Relaxed structures from a DFT study of interstitial H next to interstitial H in LaAlO3 (R-3c)

They can include metastable forms and reference structures, such as a clean host or a free molecule. Learned potentials proposed many of the starting structures, and made any amorphous part.

A periodic cell (Al32H2La32O96), relaxed in r2SCAN:
162
Lattice="0 0 -13.1111 0 -12.3986 4.3704 -10.7375 6.1993 4.3704" pbc="T T T"
O -1.204 -0.745 -11.833
Al -2.673 -1.556 -10.918
La -2.686 -4.639 -9.834
O -0.182 -4.646 -9.839
O -2.86 0.017 -9.845
O -1.377 -2.247 -9.708
Al -5.367 -3.1 -8.74
Al 0 -3.102 -8.738
Al -2.681 1.549 -8.714
O -9.337 5.33 -7.758
O -1.32 -8.598 -7.721
O -4.023 -3.99 -7.728
La -2.682 -1.554 -7.655
La -8.046 -1.545 -7.651
O -6.702 0.664 -7.739
O -1.334 0.663 -7.73
O -4.003 -8.423 -7.557
O -2.5 -6.196 -7.645
O -6.708 -3.773 -7.575
O -1.317 -3.788 -7.55
O -5.184 -1.557 -7.639
O -9.381 0.87 -7.566
O -4.021 0.877 -7.572
La -10.735 3.119 -7.644
O -7.863 3.09 -7.638
La -5.367 3.098 -7.648
La -2.672 -10.645 -7.51
Al -2.684 -4.646 -6.561
Al -5.37 0.001 -6.561
O -6.723 -0.875 -5.55
O -9.422 3.788 -5.558
O -1.337 -10.143 -5.514
O -5.554 -7.744 -5.471
O -0.174 -7.736 -5.466
O -4.031 -5.523 -5.54
O -8.236 -3.094 -5.473
La -5.378 -3.098 -5.469
O -2.867 -3.093 -5.481
La -0.001 -3.097 -5.465
O -1.347 -0.876 -5.54
La -8.059 1.55 -5.469
O -5.557 1.557 -5.476
La -10.736 6.19 -5.456
O -4.019 -9.955 -5.383
La -2.677 -7.708 -5.438
O -6.709 -5.314 -5.382
O -1.364 -5.325 -5.367
O -9.404 -0.664 -5.375
O -4.034 -0.663 -5.383
Al -10.725 -6.199 -4.359
Al -5.373 -6.201 -4.372
Al -8.053 -1.549 -4.373
Al -2.687 -1.548 -4.398
O -4.004 -7.073 -3.375
O -6.708 -2.438 -3.372
O -1.349 -2.443 -3.36
O -9.372 2.226 -3.377
O -3.991 2.248 -3.404
O -2.501 -9.305 -3.261
La -8.055 -4.659 -3.284
O -5.194 -4.662 -3.276
La -2.691 -4.69 -3.305
O -10.556 -4.643 -3.26
La -10.728 0.005 -3.282
O -7.872 -0.004 -3.273
La -5.369 0.01 -3.286
O -2.508 -0.016 -3.268
O -10.549 4.643 -3.266
O -6.68 -6.887 -3.188
O -1.337 -6.875 -3.202
O -4.03 -2.255 -3.228
O -9.379 -2.222 -3.195
O -6.684 2.412 -3.185
Al -2.684 -7.752 -2.182
Al -8.048 -7.749 -2.187
Al -10.706 -3.083 -2.173
Al -5.399 -3.116 -2.199
Al -8.057 1.55 -2.185
O -4.164 0.746 -1.279
O -4.051 -8.61 -1.192
O -6.726 -3.977 -1.177
O -1.365 -3.975 -1.185
La -2.696 -1.753 -1.232
O -9.425 0.688 -1.184
La -2.686 -10.844 -1.088
O -0.184 -10.841 -1.103
O -8.233 -6.195 -1.099
La -5.378 -6.204 -1.09
O -2.868 -6.202 -1.098
La 0 -6.203 -1.09
O -5.549 -1.555 -1.111
La -8.051 -1.54 -1.088
O -0.191 -1.547 -1.102
O -8.242 3.11 -1.104
La -5.37 3.081 -1.098
O -6.733 -8.424 -0.995
O -1.345 -8.407 -1.014
O -9.398 -3.761 -0.999
O -4.047 -3.8 -1.021
O -6.769 0.87 -0.984
H -2.414 0.155 -0.213
Al -5.368 -9.296 -0.005
Al -0.001 -9.298 -0.002
Al -2.685 -4.677 0.01
Al -8.052 -4.65 0.001
Al -10.732 0.002 0
Al -5.381 0.001 -0.013
H -2.954 -0.154 0.212
O -6.701 -5.535 1.003
O -1.326 -5.534 0.999
O -9.396 -0.884 1.01
O -6.699 3.768 1.001
La -0.001 -12.388 1.109
O -1.351 -9.959 1.145
O -5.186 -7.752 1.097
La -2.682 -7.759 1.091
La -8.047 -7.748 1.098
La -10.728 -3.101 1.097
O -7.87 -3.105 1.102
La -5.369 -3.104 1.102
O -2.504 -3.111 1.09
O -4.124 -0.957 1.08
O -10.552 1.545 1.099
La -8.046 1.546 1.091
O -5.177 1.548 1.1
O -9.383 -5.324 1.178
O -4.015 -5.331 1.178
O -6.733 -0.664 1.158
O -9.389 3.976 1.171
Al -2.694 -10.842 2.176
Al -10.735 -6.199 2.19
Al -5.37 -6.202 2.186
Al -8.054 -1.548 2.183
Al -10.72 3.092 2.18
Al -5.385 3.108 2.189
O -6.724 -7.068 3.195
O -1.353 -7.067 3.191
O -9.397 -2.425 3.203
O -4.017 -2.439 3.224
O -6.716 2.224 3.198
O -1.244 -11.441 3.289
O -2.864 -9.287 3.279
La -8.059 -4.653 3.279
O -5.556 -4.645 3.271
O -8.242 0.005 3.271
La -5.367 -0.01 3.26
La -8.06 4.654 3.278
O -9.404 -6.862 3.367
O -4.041 -6.864 3.37
O -6.708 -2.208 3.356
O -9.407 2.432 3.368
Al -8.053 -7.747 4.368
Al -2.683 -7.721 4.359
Al -8.052 1.548 4.372
O -9.397 -3.99 5.384
O -7.864 -6.204 5.468
La -5.368 -6.195 5.459
O -10.549 -1.554 5.468
Al -8.051 -4.651 6.556
Al -10.735 0.003 6.553
O -9.372 -5.534 7.581
La -10.736 -3.095 7.637
